Relaxed point defects in Ba2ZnTeO2 (P4/mbm)

Each is one defect in a periodic cell, named by the atoms that it adds and removes. Nearby atoms may have rearranged, and its site needn't be the most stable one. Unless it was free, the lattice is the bulk crystal's, which may come from another functional.

Te in place of one Ba atom (Ba15O16Te9Zn8, charge -2), loosely relaxed in r2SCAN:
48
Lattice="6.0832 6.0832 -7.4893 6.0832 -6.0832 -7.4893 -6.0832 6.0832 -7.4893" pbc="T T T"
Te 6.185 4.804 -20.236
Te 6.082 2.913 -18.313
Ba 3.049 9.082 -16.824
Ba 2.929 3.059 -16.676
O 1.355 10.461 -15.579
Zn 6.175 3.056 -15.065
Zn 9.368 0.247 -14.994
O 1.702 1.378 -15.039
O 4.845 1.79 -15.039
O 7.446 4.406 -15.01
O 4.373 4.767 -15
O 7.824 1.309 -14.949
O 1.242 4.241 -14.856
Zn 3.157 6.148 -14.942
O 1.791 7.373 -14.926
Zn 0.174 2.681 -14.609
Ba 3.121 2.962 -13.252
Ba 6.111 6.004 -13.271
Ba 0.001 6.103 -13.259
Ba 3.033 9.126 -13.26
Ba 6.035 0.032 -13.223
Te 0.002 3.01 -11.41
Te 6.09 3.09 -11.312
Te 3.014 6.122 -11.311
Te 8.99 0 -11.146
Te 3.194 0.05 -11.009
Ba -0.031 0.048 -9.425
Ba 2.962 3.119 -9.336
Ba 3.197 -2.937 -9.235
Ba 6.125 0.041 -9.114
Ba -0.063 5.94 -9.103
O 4.253 4.784 -7.88
O 4.66 -4.304 -7.577
Zn 2.996 0.097 -7.582
O 1.648 1.379 -7.527
O -1.349 1.689 -7.539
O 4.767 1.861 -7.502
Zn 5.867 3.414 -7.542
O 1.215 4.3 -7.476
Zn -3.449 5.845 -7.481
O 4.3 -1.192 -7.437
Zn 0.097 2.841 -7.374
O -1.879 4.832 -7.381
Ba 3.089 3.188 -5.786
Ba 3.058 -3.004 -5.746
Te 0.002 3.033 -3.916
Te 3.061 0.074 -3.788
Ba -0.045 0.099 -1.83

Te in place of one Ba atom (Ba15O16Te9Zn8, charge -4), relaxed in r2SCAN:
48
Lattice="6.0832 6.0832 -7.4893 6.0832 -6.0832 -7.4893 -6.0832 6.0832 -7.4893" pbc="T T T"
Te 5.527 5.786 -20.487
Te 6.157 2.819 -18.338
Te 2.723 5.96 -18.184
Ba 6.008 6.087 -17.029
Ba 3.128 2.849 -16.791
Ba 3.076 9.075 -16.76
O 1.468 10.395 -15.355
O 1.844 1.414 -15.152
Zn 2.839 5.784 -15.242
Zn 6.137 3.091 -15.144
O 4.38 4.663 -15.072
O 7.465 4.394 -15.009
O 4.915 1.729 -14.912
Zn 0.291 2.704 -14.892
O 1.76 7.279 -14.884
Zn 9.717 0.25 -14.794
O 8.032 1.212 -14.832
O 1.328 4.286 -14.845
Ba 5.913 6.031 -13.362
Ba 2.921 9.027 -13.318
Ba 6.114 -0.012 -13.187
Ba 3.118 2.943 -13.248
Ba 0.012 6.143 -13.176
Te 6.13 3.05 -11.352
Te 3.043 6.042 -11.351
Te 3.085 -0.004 -11.246
Te -0.008 3.145 -11.206
Ba 3.139 -2.95 -9.342
Ba 2.966 3.012 -9.288
Ba 5.863 0.254 -9.021
Ba 0.117 5.979 -9.033
O 4.292 4.776 -8.249
O 4.769 -4.159 -7.911
O -1.334 1.722 -7.551
O 1.64 1.343 -7.519
O 4.279 -1.167 -7.423
Zn 2.785 -0.099 -7.351
Zn 0.081 2.877 -7.38
O 1.295 4.252 -7.386
O -1.807 4.824 -7.357
O 4.863 2.042 -7.278
Zn 5.79 3.757 -7.254
Zn -3.413 5.83 -7.347
Ba 3.178 -3.122 -5.78
Ba 3.093 3.193 -5.694
Te 3.01 -0.011 -3.94
Te -0.013 3.001 -3.908
Ba 0.049 0.034 -1.888

Te in place of one Ba atom (Ba15O16Te9Zn8, charge +3, atomic moments summing to 0.5 μB), loosely relaxed in r2SCAN:
48
Lattice="6.0832 6.0832 -7.4893 6.0832 -6.0832 -7.4893 -6.0832 6.0832 -7.4893" pbc="T T T"
Te 5.245 6.276 -20.836
Te 6.279 3.252 -18.872
Ba 3.1 2.997 -16.709
Ba 5.994 6.094 -16.729
O 7.805 1.449 -15.053
O 4.869 1.846 -15.053
Zn 6.353 2.934 -15.054
O 1.418 10.433 -15.126
O 1.763 1.419 -14.992
O 1.343 4.433 -14.956
O 7.414 4.47 -14.985
O 4.293 4.884 -14.972
Zn 2.789 5.928 -14.983
O 1.702 7.424 -15.004
Zn 0.25 9 -14.983
Zn 2.681 -0.213 -14.618
Zn 0.427 2.826 -14.471
Ba 6.034 -0.022 -13.303
Ba 3.328 3.027 -13.227
Ba -0.06 6.087 -13.224
Ba 5.974 6.078 -13.204
Te 0.089 2.878 -11.574
Te 9.184 0.037 -11.5
Te 2.834 -0.213 -11.428
Te 6.141 2.919 -11.172
Te 3.023 5.986 -10.843
Ba 3.09 2.789 -9.364
Ba -0.283 6.092 -9.26
Ba 3.168 -3.013 -9.242
Ba 5.939 -0.106 -9.192
Ba -2.911 3.086 -9.25
Zn 2.693 5.935 -7.992
O -1.205 1.831 -7.566
O 1.427 4.396 -7.635
O 4.28 -1.247 -7.484
O 1.705 1.379 -7.522
O 4.808 1.873 -7.512
Zn 0.252 2.95 -7.503
Zn 2.817 -0.115 -7.398
O -1.799 4.875 -7.428
O 4.328 5.166 -7.167
O 4.899 -4.418 -7.096
Ba -2.859 2.909 -5.768
Ba 3.125 3.007 -5.773
Ba 2.981 -2.933 -5.699
Te 3.022 0.055 -3.874
Te 0.101 3.062 -3.787
Ba 0.161 -0.028 -1.749

Te in place of one Ba atom (Ba15O16Te9Zn8, charge +1, atomic moments summing to 0.6 μB), loosely relaxed in r2SCAN:
48
Lattice="6.0832 6.0832 -7.4893 6.0832 -6.0832 -7.4893 -6.0832 6.0832 -7.4893" pbc="T T T"
Te 5.76 5.114 -20.904
Ba 6.097 6.03 -16.842
Ba 3.015 3.154 -16.719
O 1.733 1.445 -15.068
Zn 6.215 2.811 -15.102
O 1.668 7.447 -15.118
Zn 3.147 0.249 -14.985
O 7.695 1.341 -14.971
O 4.718 1.7 -14.96
O 7.302 4.302 -15.007
O 4.276 4.848 -15.037
Zn 3.056 6.216 -14.955
O 1.243 4.295 -14.871
O 0.902 10.324 -14.696
Zn 9.326 0.46 -14.592
Zn 0.191 2.705 -14.482
Ba 6.074 5.955 -13.273
Ba -0.029 6.065 -13.255
Ba 6.072 -0.066 -13.23
Ba 3.142 3.112 -13.192
Te 9.25 0.034 -11.57
Te 0.051 2.999 -11.46
Te 3.068 6.137 -11.292
Te 3.065 0.057 -11.199
Te -3.023 6.139 -11.134
Te 0.029 9.026 -11.121
Te 6.175 2.982 -10.835
Ba 3.102 -2.959 -9.258
Ba 6.097 -0.342 -9.282
Ba -2.791 3.063 -9.345
Ba 2.974 3.171 -9.269
Ba 0.073 5.933 -9.232
Zn 6.228 2.633 -8.066
Zn 3.146 0.264 -7.68
O 4.638 -4.236 -7.509
O 4.268 -1.191 -7.519
O 1.612 1.33 -7.533
O -1.39 1.714 -7.508
O 4.611 1.754 -7.538
O 1.243 4.267 -7.483
O -1.9 4.808 -7.491
Zn 0.108 2.812 -7.375
O 4.358 4.97 -7.343
Ba 3.022 -2.751 -5.743
Ba 3.01 2.969 -5.702
Ba -3.057 3.127 -5.728
Te 0.007 2.967 -3.917
Ba 0.024 0.177 -1.696

Te in place of one Ba atom (Ba15O16Te9Zn8, charge -1, atomic moments summing to 0.6 μB), loosely relaxed in r2SCAN:
48
Lattice="6.0832 6.0832 -7.4893 6.0832 -6.0832 -7.4893 -6.0832 6.0832 -7.4893" pbc="T T T"
Te 6.131 5.616 -19.939
Ba 3.053 9.058 -16.802
Ba 3.05 3.028 -16.727
Ba 6.056 6.086 -16.711
O 1.387 10.362 -15.321
O 1.751 1.384 -15.096
O 4.879 1.783 -15.056
Zn 9.407 0.235 -14.986
O 7.849 1.322 -14.955
Zn 6.276 2.96 -14.98
O 7.452 4.382 -14.988
O 4.357 4.757 -14.971
Zn 3.057 6.047 -14.971
O 1.747 7.317 -14.994
O 1.283 4.245 -14.939
Zn 0.213 2.683 -14.716
Ba 3.132 2.987 -13.266
Ba 0.003 6.055 -13.305
Ba 2.968 9.092 -13.296
Ba 6.05 -0.015 -13.243
Ba 6.057 6.019 -13.223
Te 0.022 2.968 -11.437
Te 6.093 3.041 -11.273
Te 2.978 6.12 -11.252
Te 0.014 9.149 -11.311
Te 3.127 0.026 -11.182
Te 9.024 -0.018 -11.201
Ba 3.142 -2.931 -9.269
Ba 2.937 3.077 -9.323
Ba 6.084 -0.002 -9.189
Ba -0.057 5.991 -9.142
O 4.258 4.713 -7.787
O 4.672 -4.302 -7.625
Zn 5.854 3.367 -7.57
O 4.301 -1.197 -7.488
O 1.657 1.366 -7.464
O -1.373 1.697 -7.489
O 4.756 1.845 -7.475
O 1.196 4.301 -7.517
Zn 2.99 0.081 -7.449
Zn 0.015 2.906 -7.359
O -1.855 4.812 -7.421
Zn -3.429 5.84 -7.405
Ba 3.037 3.165 -5.796
Ba 3.108 -3.007 -5.745
Te -0.012 3.014 -3.894
Te 3.084 0.054 -3.815
Ba -0.014 0.048 -1.726

Te in place of one Ba atom (Ba15O16Te9Zn8, charge -3, atomic moments summing to 0.6 μB), loosely relaxed in r2SCAN:
48
Lattice="6.0832 6.0832 -7.4893 6.0832 -6.0832 -7.4893 -6.0832 6.0832 -7.4893" pbc="T T T"
Te 5.258 5.812 -20.401
Te 6.177 2.826 -18.361
Te 2.827 5.988 -18.317
Ba 3.131 2.848 -16.756
Ba 3.046 9.116 -16.708
O 1.432 10.429 -15.157
O 1.804 1.408 -15.084
Zn 6.129 3.103 -15.144
O 4.406 4.676 -15.055
Zn 2.9 5.813 -15.147
O 7.473 4.397 -15.009
O 1.777 7.287 -14.962
Zn 9.632 0.234 -14.911
O 7.998 1.233 -14.904
O 4.896 1.742 -14.922
Zn 0.275 2.767 -14.943
O 1.351 4.317 -14.911
Ba 5.957 6.031 -13.325
Ba 2.948 9.019 -13.286
Ba 6.112 -0.006 -13.228
Ba 3.114 2.951 -13.227
Ba -0.001 6.151 -13.194
Te 3.059 -0.034 -11.31
Te 6.149 3.044 -11.328
Te 3.062 6.05 -11.347
Te -0.007 3.155 -11.206
Ba -0.02 0.029 -9.466
Ba 3.135 -2.956 -9.337
Ba 2.987 3.006 -9.3
Ba 5.92 0.178 -9.071
Ba 0.092 5.991 -9.074
O 4.341 4.775 -8.257
O 4.785 -4.193 -7.896
O 4.307 -1.18 -7.453
O 1.663 1.336 -7.51
O -1.324 1.714 -7.534
Zn 2.813 -0.114 -7.365
Zn 0.068 2.899 -7.42
O 1.299 4.254 -7.411
O -1.809 4.815 -7.374
O 4.852 1.991 -7.298
Zn 5.756 3.694 -7.268
Zn -3.382 5.861 -7.248
Ba 3.182 -3.139 -5.786
Ba 3.021 3.07 -5.711
Te 3.021 -0.034 -3.918
Te -0.013 3.047 -3.86
Ba 0.089 0.045 -1.875

Ba in place of one O atom (Ba17O15Te8Zn8, charge +2), loosely relaxed in r2SCAN:
48
Lattice="6.0832 6.0832 -7.4893 6.0832 -6.0832 -7.4893 -6.0832 6.0832 -7.4893" pbc="T T T"
Ba 3.501 2.331 -16.737
Ba 5.96 6 -16.685
Ba 2.968 9.002 -16.687
Ba 2.12 5.151 -16.579
O 7.854 1.363 -15.074
O 4.003 4.715 -15.056
O 1.685 7.037 -15.068
O 1.898 1.181 -15.037
Zn 0.058 3.153 -15.041
O 4.964 1.641 -14.866
O 7.354 4.429 -14.943
O 1.386 10.402 -14.941
Zn 6.413 2.812 -14.785
Zn 9.389 0.269 -14.675
Zn 3.29 6.331 -14.171
Ba 6.067 -0.103 -13.196
Ba 0.145 0.185 -13.211
Ba 3.124 2.909 -13.243
Ba -0.132 6.185 -13.23
Te 9.251 0.137 -11.855
Te 3.046 6.095 -11.496
Te 6.107 3.044 -11.329
Te 0.017 9.149 -11.337
Te 2.885 0.007 -11.249
Te 6.15 -2.977 -11.117
Te -0.008 3.033 -11.092
Ba 3.071 -3.054 -9.259
Ba 5.371 0.44 -9.246
Ba 2.917 3.202 -9.199
Ba 0.156 5.936 -9.183
O 4.408 4.819 -7.586
O 4.764 -4.356 -7.522
O 4.21 -1.161 -7.54
Zn 2.704 -0.104 -7.465
O 1.553 1.342 -7.472
O -1.701 4.6 -7.483
Zn -3.142 5.749 -7.471
O 4.692 1.924 -7.394
Zn -0.075 2.928 -7.435
O 1.232 4.265 -7.449
O -1.43 1.615 -7.311
Zn 5.858 3.379 -7.309
Ba 3.223 -2.895 -5.72
Ba 2.941 3.032 -5.718
Ba 0.119 -0.013 -5.577
Ba -3.034 3.165 -5.589
Te 3.044 -0.144 -3.766
Ba -0.006 0.056 -1.763

Ba in place of one O atom (Ba17O15Te8Zn8, charge +3, atomic moments summing to 0.5 μB), loosely relaxed in r2SCAN:
48
Lattice="6.0832 6.0832 -7.4893 6.0832 -6.0832 -7.4893 -6.0832 6.0832 -7.4893" pbc="T T T"
Ba 3.524 2.347 -16.759
Ba 9.012 2.985 -16.793
Ba 6.004 6.005 -16.698
Ba 2.971 9.045 -16.691
Ba 2.203 5.223 -16.52
O 1.841 1.274 -15.059
O 7.819 1.324 -15.043
O 4.052 4.748 -14.983
O 1.718 7.073 -14.997
O 7.404 4.398 -14.949
O 1.36 10.441 -14.939
O 4.944 1.662 -14.843
Zn 9.347 0.229 -14.687
Zn 6.408 2.81 -14.728
Zn 3.322 6.359 -14.099
Ba 6.045 -0.113 -13.184
Ba 0.125 0.236 -13.223
Ba 3.142 2.916 -13.219
Ba -0.115 6.201 -13.207
Te 9.242 0.12 -11.842
Te 3.082 6.126 -11.462
Te 6.125 3.039 -11.386
Te 0.002 9.168 -11.391
Te 2.897 0.002 -11.245
Te 0.004 3.052 -11.114
Te 6.164 -2.942 -10.825
Ba 5.411 0.489 -9.273
Ba 6.047 6.023 -9.276
Ba 2.913 3.175 -9.182
Ba 0.121 5.926 -9.167
Zn 5.979 -3.003 -7.967
O 4.718 -4.386 -7.571
O 4.325 -1.224 -7.578
O 4.378 4.794 -7.552
Zn 2.787 -0.164 -7.493
O 1.62 1.285 -7.494
Zn -0.075 2.911 -7.473
O -1.751 4.662 -7.492
Zn -3.195 5.821 -7.478
O 4.707 1.906 -7.366
O 1.205 4.233 -7.42
O -1.409 1.634 -7.3
Zn 5.853 3.378 -7.238
Ba 3.261 -2.919 -5.733
Ba 2.927 3.006 -5.703
Ba 0.157 -0.04 -5.614
Ba -3.053 3.201 -5.617
Te 3.053 -0.148 -3.777

Ba in place of one Te atom (Ba17O16Te7Zn8, charge +2), loosely relaxed in r2SCAN:
48
Lattice="6.0832 6.0832 -7.4893 6.0832 -6.0832 -7.4893 -6.0832 6.0832 -7.4893" pbc="T T T"
Ba 6.099 5.985 -20.848
Te 6.075 3.059 -18.729
Te 3.302 6.332 -18.74
Ba 3.017 3.046 -16.784
Ba 6.102 5.962 -16.608
Ba 2.914 9.137 -16.599
O 1.754 1.285 -15.079
O 1.329 4.363 -15.105
Zn 9.146 0.018 -14.991
O 7.803 1.319 -14.976
O 4.785 1.742 -14.987
Zn 6.096 3.036 -14.97
O 7.4 4.342 -14.991
O 4.369 4.769 -14.979
Zn 3.062 6.1 -14.985
O 1.719 7.396 -14.995
O 1.305 10.43 -14.974
Zn -0.036 3.066 -14.815
Ba 3.149 3.036 -13.368
Ba 9.014 3.048 -13.354
Ba 0 6.199 -13.36
Ba 6.095 -0.023 -13.176
Te 2.821 0.216 -11.241
Te 6.087 3.044 -11.245
Ba -0.008 3.055 -11.243
Te -2.816 5.846 -11.245
Te 2.791 5.829 -11.244
Ba 3.066 -3.047 -9.307
Ba 6.102 -0.028 -9.306
Ba 3.141 3.033 -9.117
Ba -0.005 6.199 -9.119
O 4.736 -4.377 -7.614
O 4.35 -1.307 -7.59
Zn -0.023 3.053 -7.645
Zn 3.04 -0.018 -7.494
O 4.781 1.742 -7.496
Zn 6.076 3.053 -7.51
O 4.373 4.769 -7.507
Zn -3.033 6.072 -7.495
O 1.747 1.285 -7.4
O -1.344 1.703 -7.389
O 1.331 4.366 -7.386
O -1.731 4.777 -7.405
Ba -0.007 0.021 -5.69
Ba -3.024 3.032 -5.701
Ba 3.019 3.046 -5.701
Te -0.009 3.044 -3.754
Ba 0.005 0.038 -1.819

Ba in place of one Te atom (Ba17O16Te7Zn8, charge +4), loosely relaxed in r2SCAN:
48
Lattice="6.0832 6.0832 -7.4893 6.0832 -6.0832 -7.4893 -6.0832 6.0832 -7.4893" pbc="T T T"
Ba 6.102 5.944 -20.848
Te 6.071 3.062 -18.736
Te 3.325 6.353 -18.739
Ba 3.043 3.036 -16.785
Ba 9.117 3.039 -16.805
Ba 6.106 5.91 -16.622
Ba 2.858 9.135 -16.606
O 1.754 1.279 -15.097
Zn 9.144 0.015 -14.989
O 7.819 1.299 -14.978
O 4.79 1.757 -14.972
Zn 6.089 3.042 -14.965
O 7.392 4.328 -14.982
O 4.355 4.786 -14.982
Zn 3.067 6.104 -14.989
O 1.738 7.38 -14.988
O 1.298 10.42 -14.976
O 1.284 4.314 -14.899
Ba 3.188 3.034 -13.365
Ba 0.001 6.247 -13.365
Ba 8.977 3.041 -13.35
Ba 6.085 0.01 -13.175
Ba 3.034 9.12 -13.184
Te 6.088 3.051 -11.266
Te 2.757 5.788 -11.251
Te 2.762 0.271 -11.239
Ba 0.027 3.098 -11.157
Te -2.744 5.802 -11.238
Ba 6.099 0.006 -9.308
Ba 3.195 3.024 -9.118
Ba -0.016 6.266 -9.12
Zn 6.037 -3.013 -7.568
O 4.358 -1.308 -7.609
O -1.303 1.744 -7.592
O 1.281 4.315 -7.614
Zn 3.042 -0.026 -7.499
O 4.794 1.751 -7.502
Zn 6.077 3.055 -7.483
O 4.356 4.785 -7.496
Zn -3.034 6.066 -7.499
O 4.775 -4.336 -7.434
O 1.746 1.272 -7.39
Zn -0.034 3.056 -7.437
O -1.726 4.777 -7.39
Ba 0.003 0.001 -5.685
Ba 3.041 3.033 -5.705
Te -0.019 3.037 -3.755
Ba 0.017 0.01 -1.816

Ba in place of one Te atom (Ba17O16Te7Zn8, charge +3, atomic moments summing to 0.5 μB), relaxed in r2SCAN:
48
Lattice="6.0832 6.0832 -7.4893 6.0832 -6.0832 -7.4893 -6.0832 6.0832 -7.4893" pbc="T T T"
Ba 6.105 5.972 -20.866
Te 3.312 6.35 -18.724
Ba 3.024 3.046 -16.788
Ba 9.114 3.037 -16.801
Ba 6.106 5.96 -16.598
Ba 2.909 9.134 -16.6
O 1.755 1.28 -15.091
Zn 9.152 0.017 -14.988
O 7.813 1.302 -14.977
O 4.786 1.747 -14.982
Zn 6.086 3.042 -14.977
O 1.306 4.339 -15.042
O 7.391 4.334 -14.988
O 4.363 4.775 -14.981
Zn 3.069 6.1 -14.985
O 1.734 7.385 -14.992
O 1.305 10.417 -14.979
Ba 3.152 3.036 -13.377
Ba 8.999 3.049 -13.371
Ba 0 6.215 -13.376
Ba 6.096 -0.004 -13.174
Ba 3.041 9.119 -13.173
Te 2.806 0.239 -11.243
Te 6.081 3.043 -11.246
Ba -0.018 3.055 -11.231
Te -2.784 5.842 -11.245
Te 2.779 5.821 -11.235
Te -0.002 9.126 -11.246
Ba 6.104 0 -9.307
Ba 3.149 3.036 -9.109
Ba 0.001 6.211 -9.108
O 4.751 -4.36 -7.562
O 4.356 -1.308 -7.604
Zn 6.037 -3.016 -7.518
Zn 3.051 -0.014 -7.496
O 4.784 1.748 -7.502
Zn -0.032 3.051 -7.473
Zn 6.07 3.057 -7.5
O 4.365 4.774 -7.503
Zn -3.027 6.074 -7.495
O 1.751 1.279 -7.39
O -1.33 1.722 -7.442
O 1.307 4.337 -7.446
O -1.728 4.777 -7.393
Ba 0 0.009 -5.687
Ba 3.03 3.045 -5.694
Te 0.002 3.048 -3.758
Ba 0.01 0.014 -1.817

Ba in place of one Te atom (Ba17O16Te7Zn8, charge -1, atomic moments summing to 0.4 μB), loosely relaxed in r2SCAN:
48
Lattice="6.0832 6.0832 -7.4893 6.0832 -6.0832 -7.4893 -6.0832 6.0832 -7.4893" pbc="T T T"
Te 3.256 6.288 -18.73
Ba 2.991 3.062 -16.754
Ba 2.836 9.136 -16.518
O 1.76 1.307 -15.1
O 1.526 4.523 -15.139
Zn 3.179 0.111 -14.987
O 7.735 1.349 -15.004
O 4.725 1.657 -14.986
Zn 5.953 3.092 -15.032
O 7.36 4.344 -15.038
O 4.464 4.648 -14.989
Zn 3.094 6.076 -15.001
O 1.661 7.426 -14.966
O 1.274 10.424 -14.932
Zn 0.05 3.042 -14.428
Ba 8.924 3.052 -13.454
Ba 0.083 -0.07 -13.336
Ba 3.079 3.068 -13.266
Ba 0.104 6.159 -13.337
Ba 6.124 -0.049 -13.215
Te 2.978 0.089 -11.242
Ba -0.797 3.047 -11.24
Te 6.09 3.044 -11.244
Te -2.829 5.905 -11.243
Te 2.972 6.009 -11.24
Te 0.011 9.125 -11.243
Ba 3.108 -3.051 -9.281
Ba 6.127 -0.048 -9.265
Ba 0.084 -0.079 -9.151
Ba 3.076 3.068 -9.217
Ba 0.105 6.15 -9.142
Zn 0.055 3.021 -8.055
O 4.604 -4.561 -7.622
O 4.368 -1.314 -7.589
Zn 3.179 0.109 -7.494
O 4.726 1.656 -7.497
O 4.463 4.647 -7.494
Zn 3.091 6.079 -7.483
O 1.761 1.308 -7.384
O -1.469 1.528 -7.374
Zn 5.944 3.1 -7.447
O -1.717 4.771 -7.406
O 1.531 4.53 -7.343
Ba 0.005 0.044 -5.739
Ba -2.97 3.033 -5.714
Ba 2.992 3.065 -5.728
Te 0.043 3.042 -3.751
Ba 0.005 0.046 -1.768

Zn in place of one O atom (Ba16O15Te8Zn9, charge +2), loosely relaxed in r2SCAN:
48
Lattice="6.0832 6.0832 -7.4893 6.0832 -6.0832 -7.4893 -6.0832 6.0832 -7.4893" pbc="T T T"
Te 6.077 3.115 -18.59
Te 3.065 6.066 -18.411
Ba 3.179 2.747 -16.728
Zn 3.379 6.391 -15.797
Zn 6.381 2.824 -15.081
O 7.86 1.334 -14.978
O 4.928 1.688 -14.964
O 7.368 4.407 -14.963
O 1.409 10.356 -14.973
O 1.897 1.177 -14.911
O 3.717 4.676 -14.865
O 1.686 6.794 -14.855
Zn -0.148 3.342 -14.75
Zn 1.748 4.813 -14.725
Ba 5.83 5.985 -13.285
Ba 2.917 8.824 -13.277
Ba 6.196 -0.086 -13.233
Ba -0.037 0.085 -13.235
Ba 9.104 2.925 -13.176
Ba 3.271 2.73 -13.108
Ba -0.26 6.396 -13.066
Te 3.066 -0.144 -11.417
Te 0.031 3.114 -11.381
Te 6.07 3.077 -11.138
Te 3.053 6.072 -10.907
Ba 0.283 0.064 -9.39
Ba -3.033 3.274 -9.406
Ba 3.165 -2.928 -9.318
Ba 5.83 0.198 -9.263
Ba 2.941 3.014 -9.213
Ba -0.001 6.002 -9.226
Zn 3.264 6.301 -7.903
O -1.385 1.622 -7.654
Zn 5.863 3.37 -7.594
O 4.798 -4.284 -7.507
O 1.669 1.265 -7.465
O 4.764 1.877 -7.471
Zn -0.156 3.041 -7.468
O 1.243 4.265 -7.522
O -1.69 4.594 -7.47
O 4.417 4.845 -7.489
O 4.335 -1.282 -7.39
Zn 2.816 -0.183 -7.196
Zn -3.119 5.768 -7.233
Ba 2.943 3.12 -5.763
Te 2.906 -0.007 -3.958
Te -0.006 3.04 -3.861
Ba 0.152 0.201 -1.792

Zn in place of one O atom (Ba16O15Te8Zn9, charge +3, atomic moments summing to 0.6 μB), loosely relaxed in r2SCAN:
48
Lattice="6.0832 6.0832 -7.4893 6.0832 -6.0832 -7.4893 -6.0832 6.0832 -7.4893" pbc="T T T"
Ba 6.06 6.089 -20.744
Te 6.096 3.118 -18.484
Te 3.102 6.12 -18.413
Ba 3.152 2.76 -16.734
Zn 3.361 6.377 -15.796
Zn 6.383 2.83 -15.221
O 7.853 1.319 -15.025
O 4.942 1.683 -15.007
O 7.377 4.403 -14.969
O 1.408 10.351 -14.988
O 1.899 1.189 -14.904
O 3.679 4.655 -14.848
O 1.66 6.771 -14.842
Zn -0.253 3.341 -14.483
Zn 1.779 4.848 -14.485
Ba 6.201 -0.083 -13.258
Ba 5.828 5.968 -13.281
Ba 2.903 8.836 -13.265
Ba 8.977 2.916 -13.17
Ba 3.392 2.664 -13.104
Ba -0.303 6.551 -13.048
Te 0.072 3.175 -11.671
Te 3.077 -0.18 -11.414
Te 6.091 3.081 -11.042
Te 3.014 6.044 -10.993
Ba 0.322 0.069 -9.37
Ba -3.024 3.3 -9.4
Ba 3.223 -2.957 -9.308
Ba 5.857 0.162 -9.262
Ba 2.934 3.013 -9.235
Ba 0.01 5.992 -9.249
Zn 3.259 6.287 -7.85
O -1.394 1.614 -7.664
Zn 5.866 3.368 -7.727
O 4.78 -4.306 -7.475
O 1.687 1.264 -7.465
O 4.758 1.883 -7.51
O 1.229 4.252 -7.541
O -1.688 4.596 -7.479
O 4.406 4.826 -7.537
Zn -0.173 3.034 -7.421
O 4.373 -1.286 -7.346
Zn 2.841 -0.178 -7.161
Zn -3.111 5.78 -7.24
Ba 2.944 3.131 -5.79
Te 2.878 -0.017 -3.972
Te 0.009 3.074 -3.872
Ba 0.129 0.242 -1.793

Zn in place of one Te atom (Ba16O16Te7Zn9, charge +1, atomic moments summing to 0.3 μB), relaxed in r2SCAN:
48
Lattice="6.0832 6.0832 -7.4893 6.0832 -6.0832 -7.4893 -6.0832 6.0832 -7.4893" pbc="T T T"
Ba 6.095 6.057 -20.777
Te 3.156 6.195 -18.732
Ba 3.033 3.044 -16.761
Ba 9.122 3.037 -16.774
Ba 6.095 6.049 -16.686
Ba 3.002 9.128 -16.692
Zn 9.141 0.012 -14.985
O 1.746 1.284 -15.029
O 7.812 1.302 -14.981
O 4.78 1.743 -14.983
Zn 6.09 3.04 -14.98
O 1.311 4.341 -15.02
O 7.401 4.338 -14.985
O 4.36 4.781 -14.981
Zn 3.066 6.104 -14.985
O 1.73 7.387 -14.992
O 1.314 10.424 -14.986
Ba 3.066 3.04 -13.291
Ba 9.091 3.041 -13.279
Ba 0.004 6.124 -13.286
Ba 6.091 -0.002 -13.202
Ba 3.04 9.123 -13.201
Te 2.947 0.105 -11.24
Zn -0.014 3.049 -11.236
Te 6.081 3.044 -11.246
Te -2.933 5.981 -11.241
Te 2.936 5.977 -11.239
Te -0.003 9.129 -11.246
Ba 6.096 0.003 -9.28
Ba 3.064 3.037 -9.194
Ba 0.003 6.121 -9.199
O 4.753 -4.355 -7.532
Zn 6.046 -3.018 -7.45
O 4.362 -1.31 -7.537
Zn 3.045 -0.019 -7.494
O 1.742 1.282 -7.455
O -1.331 1.726 -7.461
O 4.779 1.744 -7.5
Zn -0.031 3.056 -7.546
Zn 6.079 3.051 -7.496
O 1.312 4.341 -7.462
O -1.723 4.774 -7.457
O 4.361 4.78 -7.502
Zn -3.031 6.073 -7.497
Ba 0.002 0.004 -5.714
Ba 3.035 3.04 -5.721
Te -0.002 3.045 -3.752
Ba 0.006 0.008 -1.79
